Relaxed crystal structures

KMgAs (P4/nmm), relaxed in PBE:
{"group": "P4/nmm", "origin": 2, "cell": {"a": 4.579, "c": 7.853}, "sites": [["K", "2c", 0.25, 0.25, 0.6444], ["Mg", "2a", 0.75, 0.25, 0], ["As", "2c", 0.25, 0.25, 0.1914]]}

Mg3As2 (P-3m1), relaxed in PBE:
{"group": "P-3m1", "cell": {"a": 4.295, "c": 6.766}, "sites": [["Mg", "1a", 0, 0, 0], ["Mg", "2d", "1/3", "2/3", 0.3586], ["As", "2d", "1/3", "2/3", 0.7693]]}

MgBeZnAs2 (P3m1), relaxed in r2SCAN+rVV10:
{"group": "P3m1", "cell": {"a": 3.918, "c": 6.555}, "sites": [["Mg", "1a", 0, 0, 0], ["Be", "1b", "1/3", "2/3", 0.3727], ["Zn", "1c", "2/3", "1/3", 0.6234], ["As", "1b", "1/3", "2/3", 0.7529], ["As", "1c", "2/3", "1/3", 0.2507]]}

LiMgAlAs2 (P3m1), relaxed in PBE:
{"group": "P3m1", "cell": {"a": 4.117, "c": 6.716}, "sites": [["Mg", "1a", 0, 0, 0], ["Li", "1b", "1/3", "2/3", 0.2948], ["Al", "1c", "2/3", "1/3", 0.5493], ["As", "1b", "1/3", "2/3", 0.6927], ["As", "1c", "2/3", "1/3", 0.1797]]}

LiMgAs (F-43m), relaxed in PBE:
{"group": "F-43m", "cell": {"a": 6.203}, "sites": [["Mg", "4a", 0, 0, 0], ["Li", "4b", 0.5, 0.5, 0.5], ["As", "4c", 0.25, 0.25, 0.25]]}

MgAs2 (I4122), relaxed in r2SCAN+rVV10:
{"group": "I4_122", "cell": {"a": 7.897, "c": 4.591}, "sites": [["Mg", "4b", 0, 0, 0.5], ["As", "8f", 0.0554, 0.25, 0.125]]}

Mg2BeAs2 (P3m1), relaxed in r2SCAN+rVV10:
{"group": "P3m1", "cell": {"a": 3.986, "c": 6.985}, "sites": [["Mg", "1a", 0, 0, 0], ["Be", "1b", "1/3", "2/3", 0.2026], ["Mg", "1c", "2/3", "1/3", 0.6452], ["As", "1b", "1/3", "2/3", 0.8206], ["As", "1c", "2/3", "1/3", 0.2731]]}

MgCuAlAs2 (P3m1), relaxed in PBE:
{"group": "P3m1", "cell": {"a": 4.032, "c": 6.756}, "sites": [["Mg", "1a", 0, 0, 0], ["Cu", "1b", "1/3", "2/3", 0.336], ["Al", "1c", "2/3", "1/3", 0.5595], ["As", "1b", "1/3", "2/3", 0.716], ["As", "1c", "2/3", "1/3", 0.1949]]}
